Relaxed crystal structures

HgN3 (P21/c), relaxed in r2SCAN+rVV10:
{"group": "P2_1/c", "cell": {"a": 3.476, "b": 12.488, "c": 6.207, "beta": 110.49}, "sites": [["Hg", "4e", 0.0927, 0.0383, 0.2027], ["N", "4e", 0.2385, 0.1008, 0.5498], ["N", "4e", 0.383, 0.189, 0.5931], ["N", "4e", 0.5267, 0.2278, 0.1451]]}

SrGeN2 (P21/c), relaxed in r2SCAN+rVV10:
{"group": "P2_1/c", "cell": {"a": 5.919, "b": 7.811, "c": 5.582, "beta": 111.27}, "sites": [["Sr", "4e", 0.1537, 0.0965, 0.3266], ["Ge", "4e", 0.3993, 0.6441, 0.4075], ["N", "4e", 0.2952, 0.6814, 0.0587], ["N", "4e", 0.2714, 0.0793, 0.9221]]}
